Relaxed structures from a DFT study of a Ge dangling bond (backed by three Ge) near the interface of GeO2 on Ge(001) (model 2)

They can include metastable forms and reference structures, such as a clean host or a free molecule. Learned potentials proposed many of the starting structures, and made any amorphous part.

A periodic cell (Ge124H3O64, charge +1), relaxed in HSE06:
191
Lattice="11.3532 0 0 0 11.3532 0 -0.3471 0.6245 28.2975" pbc="T T T"
O 11.124 2.521 0.1
Ge 4.586 4.324 0.103
Ge 7.659 1.682 0.186
O 6.223 8.177 0.156
O 0.669 8.371 0.203
O 3.991 9.81 0.364
O 9.859 10.162 0.902
O 9.548 4.509 1.045
Ge 2.911 5.699 1.413
Ge 5.212 8.969 1.351
Ge 11.072 9.017 1.549
Ge 5.873 2.833 1.55
Ge 8.407 5.728 1.644
Ge 8.712 11.343 1.628
Ge 2.254 0.759 1.769
Ge 0.387 2.442 1.765
Ge 1.382 4.416 2.85
Ge 4.12 7.283 2.844
Ge 6.912 10.155 2.819
Ge 9.814 7.319 2.858
Ge 4.205 1.65 2.96
Ge 1.293 10.227 3.009
Ge 9.923 1.503 3.125
Ge 6.975 4.394 3.074
Ge 11.267 5.86 4.239
Ge 5.583 0.183 4.348
Ge 2.72 8.695 4.301
Ge 8.326 8.689 4.269
Ge 8.461 2.998 4.413
Ge 2.815 3.109 4.373
Ge 5.549 5.914 4.354
Ge 11.268 0.13 4.572
Ge 1.296 7.273 5.727
Ge 4.167 10.092 5.745
Ge 1.399 1.637 5.795
Ge 6.997 1.593 5.791
Ge 9.897 4.45 5.752
Ge 4.164 4.509 5.822
Ge 7.007 7.282 5.772
Ge 9.748 10.052 5.8
Ge 2.778 0.182 7.179
Ge 8.396 0.164 7.21
Ge -0.049 3.037 7.19
Ge 5.59 3.046 7.189
Ge 2.712 5.893 7.202
Ge 8.448 5.852 7.158
Ge 5.585 8.696 7.184
Ge 11.211 8.654 7.176
Ge 4.173 1.614 8.603
Ge 9.857 1.597 8.583
Ge 1.327 4.45 8.638
Ge 7.025 4.454 8.599
Ge 9.835 7.24 8.629
Ge 4.167 7.283 8.606
Ge 1.304 10.121 8.551
Ge 6.987 10.115 8.629
Ge 2.753 3.022 10.038
Ge 8.446 3.021 9.995
Ge 5.59 5.854 10.029
Ge 2.727 8.717 9.962
Ge 8.399 8.662 10.019
Ge -0.086 11.53 10.015
Ge 5.587 11.569 10.017
Ge -0.096 5.841 10.058
Ge 7.004 1.65 11.42
Ge 1.356 7.293 11.402
Ge 4.153 10.126 11.37
Ge 9.841 10.076 11.404
Ge 1.334 1.601 11.463
Ge 4.179 4.427 11.472
Ge 9.827 4.419 11.467
Ge 6.981 7.273 11.48
Ge 8.379 11.503 12.747
Ge 2.797 5.926 12.84
Ge -0.075 8.661 12.817
Ge 5.511 8.726 12.829
Ge 2.774 11.507 12.834
Ge -0.097 2.998 12.905
Ge 5.624 3.054 12.918
Ge 8.397 5.824 12.887
Ge 9.76 1.513 14.193
Ge 9.91 7.205 14.239
Ge 1.382 10.045 14.219
Ge 6.937 10.163 14.194
Ge 4.303 1.486 14.301
Ge 1.32 4.612 14.269
Ge 4.131 7.351 14.349
Ge 6.986 4.479 14.421
Ge 2.543 2.808 15.284
Ge 8.271 8.551 15.404
Ge -0.103 11.438 15.489
Ge 8.38 2.905 15.641
Ge -0.132 5.871 15.849
Ge 5.839 6.284 15.777
Ge 2.663 8.68 15.82
Ge 5.656 11.435 15.875
O 7.144 7.405 16.118
Ge 1.117 1.694 16.836
O 8.833 9.321 16.874
Ge 10.082 3.993 16.964
Ge 7.055 1.62 17.216
Ge 1.056 7.469 17.337
Ge 4.035 10.107 17.258
Ge 10.36 10.062 17.276
O 5.225 6.224 17.443
O 0.051 2.935 17.503
O 0.025 8.781 17.932
O 5.901 2.732 18.031
Ge 2.614 0.538 18.381
O 9.216 4.267 18.47
O 4.556 8.923 18.489
O 9.979 11.277 18.477
O 1.655 6.612 18.764
Ge 5.288 7.359 18.791
Ge 8.357 0.466 18.934
O 3.341 2.028 19.031
O 7.327 10.391 18.973
Ge 4.981 2.402 19.482
O 1.614 11.01 19.513
O 6.79 7.75 19.603
O 4.406 6.405 19.967
Ge 9.85 4.249 20.092
O 5.58 0.912 20.166
H 8.515 1.18 20.269
O 10.767 5.728 20.277
Ge 1.155 5.906 20.296
Ge 7.278 9.275 20.297
O 10.843 2.855 20.449
O 1.848 4.301 20.561
O 5.132 3.653 20.654
O 8.848 9.097 20.996
O 8.444 4.003 21.068
Ge 5.023 5.304 21.17
Ge 1.097 11.263 21.162
Ge 0.937 3.05 21.408
O 10.75 11.046 21.384
O 1.699 1.503 21.56
O 6.327 10.004 21.586
O 1.579 6.902 21.659
O 6.529 5.84 21.839
Ge 5.695 11.612 21.778
O 1.823 9.968 22.039
Ge 9.738 9.931 22.255
Ge 7.869 4.909 22.432
O 3.986 8.301 22.357
O 3.87 5.397 22.466
O 4.188 11.322 22.584
O 6.497 1.477 22.699
Ge 2.988 6.876 22.686
O 9.209 5.898 22.915
Ge 3.337 9.844 22.855
O 0.489 3.575 23.001
O 10.383 8.581 23.132
O 8.79 10.948 23.309
O 7.402 3.912 23.766
Ge 9.347 7.363 23.835
O 7.704 7.959 24.001
Ge 6.71 2.378 24.171
O 0.63 11.071 24.262
O 2.648 6.97 24.395
H 1.357 10.449 24.43
O 3 9.75 24.583
Ge 0.912 3.281 24.663
O 2.565 2.731 24.761
Ge 8.465 11.234 25
O 5.326 2.767 25.138
O 7.851 1.509 25.153
O 10.217 7.078 25.296
O 0.689 4.829 25.39
O 5.117 8.149 25.379
Ge 3.371 8.22 25.387
Ge 6.825 8.503 25.412
O -0.104 2.128 25.481
O 7.154 10.215 25.562
Ge 0.113 11.769 25.763
Ge 3.81 2.743 25.97
O 9.848 11.145 26.066
Ge 10.773 5.702 26.18
O 9.386 4.704 26.554
O 7.529 7.58 26.71
O 2.539 8.167 26.9
O 3.814 1.306 26.974
O 3.535 4.132 26.997
O 1.257 11.354 27.022
H 6.647 1.818 27.21
O 0.17 6.375 27.592
O 5.355 6.107 27.679
Ge 2.674 11.786 27.993
Ge 9.189 3.877 28.085
Ge 1.321 7.609 28.062
Ge 6.62 7.234 28.159

A periodic cell (Ge124H3O64, charge -1), relaxed in HSE06:
191
Lattice="11.3532 0 0 0 11.3532 0 -0.3471 0.6245 28.2975" pbc="T T T"
O 11.115 2.517 0.1
Ge 4.579 4.329 0.118
Ge 7.649 1.681 0.204
O 6.214 8.178 0.157
O 0.659 8.367 0.194
O 3.99 9.806 0.356
O 9.851 10.16 0.902
O 9.544 4.521 1.033
Ge 2.904 5.71 1.414
Ge 5.209 8.972 1.36
Ge 11.068 9.015 1.549
Ge 5.864 2.836 1.565
Ge 8.709 11.342 1.642
Ge 8.401 5.729 1.655
Ge 2.25 0.761 1.777
Ge 0.383 2.443 1.767
Ge 1.374 4.421 2.849
Ge 6.905 10.157 2.828
Ge 4.116 7.288 2.853
Ge 9.809 7.321 2.866
Ge 4.196 1.651 2.973
Ge 1.286 10.226 3.014
Ge 9.922 1.506 3.133
Ge 6.971 4.395 3.087
Ge 11.259 5.861 4.248
Ge 2.713 8.696 4.313
Ge 8.318 8.691 4.278
Ge 5.575 0.183 4.361
Ge 8.456 2.996 4.427
Ge 2.803 3.115 4.38
Ge 5.54 5.915 4.367
Ge 11.264 0.131 4.582
Ge 1.288 7.273 5.738
Ge 1.391 1.641 5.809
Ge 6.987 1.593 5.805
Ge 4.15 4.508 5.833
Ge 9.891 4.451 5.766
Ge 6.998 7.286 5.784
Ge 4.159 10.094 5.761
Ge 9.739 10.055 5.809
Ge 2.771 0.186 7.196
Ge 8.389 0.166 7.225
Ge -0.057 3.04 7.212
Ge 5.576 3.046 7.2
Ge 2.703 5.895 7.219
Ge 8.435 5.852 7.171
Ge 5.575 8.696 7.202
Ge 11.201 8.655 7.185
Ge 4.164 1.615 8.627
Ge 9.844 1.601 8.604
Ge 7.006 4.453 8.607
Ge 9.828 7.24 8.64
Ge 4.154 7.285 8.628
Ge 1.29 10.123 8.561
Ge 6.978 10.118 8.645
Ge 1.323 4.45 8.662
Ge 8.423 3.03 10.009
Ge 5.568 5.841 10.045
Ge 2.714 8.726 9.981
Ge 8.392 8.663 10.032
Ge -0.086 11.54 10.03
Ge 5.582 11.569 10.042
Ge 2.747 3.022 10.071
Ge -0.108 5.845 10.075
Ge 1.353 7.29 11.423
Ge 4.123 10.146 11.394
Ge 9.836 10.082 11.412
Ge 1.32 1.602 11.495
Ge 6.984 1.664 11.452
Ge 4.172 4.429 11.515
Ge 9.82 4.409 11.476
Ge 6.963 7.269 11.48
Ge -0.077 8.672 12.832
Ge 5.473 8.708 12.818
Ge 8.38 11.511 12.755
Ge -0.092 3.038 12.919
Ge 8.384 5.818 12.882
Ge 2.73 5.879 12.882
Ge 2.808 11.562 12.882
Ge 5.565 3.006 12.982
Ge 9.791 1.504 14.187
Ge 9.904 7.195 14.235
Ge 1.392 10.069 14.209
Ge 6.899 10.163 14.151
Ge 1.412 4.426 14.342
Ge 4.108 1.625 14.444
Ge 6.984 4.465 14.419
Ge 4.118 7.316 14.35
Ge 8.264 8.585 15.361
Ge 0.042 11.573 15.513
Ge 8.401 2.894 15.632
Ge -0.083 5.825 15.76
Ge 5.873 6.293 15.774
Ge 2.677 8.69 15.806
Ge 5.587 11.453 15.786
Ge 3.112 3.435 15.863
O 7.147 7.46 16.14
Ge 1.337 1.934 16.666
O 8.848 9.524 16.722
Ge 10.128 3.986 16.932
Ge 7.043 1.559 17.145
Ge 10.417 10.14 17.212
Ge 1.031 7.457 17.262
Ge 4.047 10.119 17.258
O 0.061 2.904 17.489
O 5.293 6.198 17.455
O -0.044 8.744 17.836
O 5.927 2.681 18.022
Ge 2.576 0.569 18.293
O 9.235 4.273 18.437
O 4.588 8.909 18.481
O 9.988 11.235 18.51
O 1.623 6.635 18.735
Ge 5.311 7.349 18.777
Ge 8.354 0.435 18.877
O 7.346 10.338 18.979
O 3.369 1.935 19.15
O 1.549 11.037 19.433
Ge 5.014 2.361 19.468
O 6.795 7.713 19.645
O 4.413 6.395 19.955
Ge 9.841 4.244 20.057
O 5.7 0.919 20.183
H 8.493 1.172 20.205
Ge 1.141 5.906 20.247
O 10.755 5.719 20.292
Ge 7.293 9.246 20.308
O 10.816 2.852 20.467
O 1.837 4.297 20.512
O 5.165 3.631 20.636
O 8.425 4.02 21.034
O 8.846 9.04 21.048
Ge 5.021 5.277 21.14
Ge 1.074 11.264 21.082
Ge 0.938 3.05 21.375
O 10.736 11.041 21.386
O 1.659 1.489 21.568
O 1.568 6.883 21.633
O 6.352 9.979 21.611
Ge 5.714 11.586 21.772
O 6.5 5.819 21.879
O 1.805 9.965 21.967
O 3.974 8.284 22.321
Ge 9.746 9.92 22.26
Ge 7.864 4.897 22.415
O 3.855 5.368 22.434
O 4.171 11.304 22.515
Ge 2.983 6.852 22.643
O 6.476 1.417 22.772
Ge 3.312 9.832 22.783
O 9.198 5.89 22.915
O 0.544 3.605 22.98
O 10.39 8.582 23.165
O 8.805 10.942 23.325
O 7.441 3.879 23.754
Ge 9.342 7.354 23.83
O 7.699 7.95 24.008
Ge 6.721 2.369 24.193
O 0.636 11.031 24.264
O 2.66 6.95 24.361
H 1.387 10.435 24.428
O 2.991 9.739 24.522
Ge 0.935 3.277 24.637
O 2.588 2.728 24.765
Ge 8.475 11.23 25.009
O 7.861 1.503 25.185
O 5.354 2.8 25.174
O 10.207 7.053 25.294
Ge 3.36 8.219 25.343
O -0.086 2.114 25.44
O 0.696 4.808 25.398
O 5.107 8.165 25.379
Ge 6.82 8.501 25.414
O 7.167 10.208 25.578
Ge 0.128 11.758 25.75
Ge 3.823 2.749 25.983
O 9.862 11.146 26.073
Ge 10.775 5.683 26.177
O 9.387 4.687 26.552
O 7.516 7.573 26.714
O 2.508 8.178 26.849
O 3.825 1.309 26.981
O 3.527 4.133 27.01
O 1.271 11.364 27.015
H 6.641 1.822 27.225
O 0.174 6.369 27.582
O 5.347 6.108 27.683
Ge 1.321 7.613 28.045
Ge 2.679 11.793 28.002
Ge 9.179 3.873 28.091
Ge 6.612 7.234 28.17

A periodic cell (Ge124H3O64, net moment 1 μB), relaxed in HSE06:
191
Lattice="11.3532 0 0 0 11.3532 0 -0.3471 0.6245 28.2975" pbc="T T T"
O 11.118 2.517 0.098
Ge 4.581 4.325 0.11
Ge 7.652 1.68 0.194
O 6.215 8.175 0.153
O 0.663 8.368 0.197
O 3.989 9.806 0.359
O 9.855 10.161 0.9
O 9.545 4.514 1.037
Ge 2.907 5.704 1.411
Ge 5.209 8.969 1.354
Ge 11.07 9.015 1.547
Ge 5.867 2.833 1.556
Ge 8.403 5.727 1.648
Ge 8.71 11.342 1.633
Ge 2.251 0.76 1.772
Ge 0.384 2.442 1.764
Ge 1.377 4.418 2.845
Ge 4.117 7.285 2.847
Ge 6.907 10.155 2.82
Ge 9.811 7.319 2.86
Ge 4.2 1.649 2.965
Ge 1.289 10.226 3.01
Ge 9.922 1.504 3.127
Ge 6.972 4.393 3.079
Ge 11.262 5.86 4.241
Ge 2.715 8.695 4.305
Ge 8.321 8.689 4.27
Ge 5.578 0.181 4.352
Ge 8.457 2.996 4.418
Ge 2.808 3.112 4.372
Ge 5.543 5.913 4.359
Ge 11.265 0.129 4.574
Ge 1.291 7.272 5.73
Ge 1.395 1.638 5.798
Ge 6.991 1.592 5.796
Ge 9.894 4.45 5.756
Ge 4.154 4.507 5.823
Ge 7.002 7.283 5.775
Ge 4.163 10.092 5.751
Ge 9.742 10.052 5.801
Ge 2.774 0.184 7.185
Ge 8.392 0.164 7.215
Ge -0.053 3.038 7.198
Ge 5.58 3.045 7.19
Ge 2.706 5.892 7.207
Ge 8.441 5.852 7.161
Ge 5.579 8.695 7.19
Ge 11.204 8.654 7.178
Ge 4.168 1.614 8.613
Ge 9.851 1.598 8.589
Ge 1.325 4.449 8.648
Ge 7.013 4.453 8.596
Ge 9.831 7.239 8.631
Ge 4.16 7.282 8.612
Ge 1.296 10.122 8.552
Ge 6.982 10.115 8.635
Ge 8.431 3.025 9.991
Ge 5.579 5.847 10.033
Ge 2.72 8.719 9.964
Ge 8.395 8.662 10.023
Ge -0.085 11.536 10.021
Ge 5.582 11.566 10.026
Ge 2.75 3.021 10.052
Ge -0.105 5.841 10.063
Ge 6.997 1.654 11.427
Ge 1.353 7.292 11.407
Ge 4.133 10.133 11.376
Ge 9.839 10.078 11.405
Ge 1.327 1.604 11.479
Ge 4.177 4.427 11.49
Ge 9.816 4.411 11.463
Ge 6.97 7.271 11.477
Ge 8.379 11.506 12.746
Ge -0.076 8.665 12.823
Ge 5.491 8.717 12.819
Ge -0.103 3.02 12.902
Ge 5.604 3.03 12.942
Ge 8.39 5.821 12.879
Ge 2.767 5.908 12.854
Ge 2.789 11.53 12.854
Ge 9.774 1.509 14.187
Ge 9.906 7.196 14.234
Ge 1.388 10.056 14.213
Ge 6.92 10.159 14.168
Ge 4.228 1.534 14.347
Ge 1.343 4.531 14.274
Ge 4.124 7.335 14.347
Ge 6.988 4.47 14.417
Ge 8.265 8.562 15.377
Ge -0.037 11.499 15.497
Ge 8.391 2.897 15.636
Ge 2.83 3.112 15.571
Ge -0.108 5.847 15.803
Ge 5.854 6.284 15.77
Ge 2.67 8.684 15.813
Ge 5.629 11.438 15.83
O 7.141 7.429 16.125
Ge 1.215 1.788 16.765
O 8.831 9.414 16.8
Ge 10.107 3.984 16.947
Ge 7.05 1.587 17.181
Ge 10.381 10.095 17.239
Ge 1.042 7.461 17.297
Ge 4.039 10.114 17.258
O 5.253 6.206 17.443
O 0.047 2.908 17.511
O -0.013 8.759 17.882
O 5.908 2.704 18.019
Ge 2.589 0.544 18.35
O 9.224 4.276 18.448
O 4.574 8.914 18.479
O 9.983 11.253 18.49
O 1.636 6.618 18.746
Ge 5.297 7.35 18.778
Ge 8.356 0.449 18.908
O 7.339 10.361 18.979
O 3.354 1.976 19.101
Ge 4.999 2.38 19.473
O 1.596 10.998 19.49
O 6.79 7.727 19.619
O 4.406 6.397 19.956
Ge 9.836 4.25 20.072
O 5.657 0.919 20.171
H 8.509 1.175 20.239
O 10.754 5.726 20.283
Ge 1.142 5.904 20.269
Ge 7.283 9.254 20.302
O 10.814 2.856 20.463
O 1.831 4.295 20.534
O 5.148 3.642 20.642
O 8.419 4.021 21.04
O 8.841 9.055 21.027
Ge 1.079 11.255 21.129
Ge 5.016 5.291 21.154
Ge 0.925 3.048 21.392
O 10.734 11.036 21.379
O 1.665 1.492 21.562
O 1.566 6.892 21.641
O 6.336 9.987 21.597
Ge 5.702 11.595 21.77
O 6.504 5.832 21.867
O 1.795 9.961 22.026
O 3.973 8.292 22.333
Ge 9.737 9.919 22.258
Ge 7.859 4.903 22.422
O 3.852 5.381 22.445
O 4.163 11.312 22.519
O 6.478 1.436 22.743
Ge 2.978 6.864 22.66
Ge 3.319 9.837 22.816
O 9.199 5.891 22.913
O 0.512 3.589 22.993
O 10.385 8.578 23.151
O 8.795 10.942 23.317
O 7.421 3.889 23.756
Ge 9.342 7.354 23.832
O 7.7 7.952 24.004
Ge 6.712 2.37 24.184
O 0.633 11.054 24.266
O 2.647 6.966 24.374
H 1.375 10.449 24.43
O 3.008 9.75 24.553
Ge 0.922 3.277 24.651
O 2.575 2.727 24.762
Ge 8.467 11.229 25.005
O 7.854 1.503 25.17
O 5.339 2.788 25.159
O 10.21 7.061 25.294
O 0.694 4.817 25.396
O 5.112 8.147 25.378
Ge 3.365 8.221 25.362
Ge 6.821 8.498 25.412
O -0.097 2.121 25.465
O 7.156 10.209 25.569
Ge 0.117 11.763 25.76
Ge 3.814 2.745 25.977
O 9.852 11.144 26.07
Ge 10.774 5.69 26.178
O 9.386 4.693 26.551
O 7.523 7.575 26.712
O 2.521 8.174 26.871
O 3.818 1.305 26.975
O 3.527 4.13 27.005
O 1.261 11.358 27.021
H 6.642 1.819 27.216
O 0.171 6.372 27.586
O 5.352 6.103 27.679
Ge 2.675 11.788 27.997
Ge 9.182 3.873 28.087
Ge 1.321 7.611 28.051
Ge 6.614 7.232 28.163
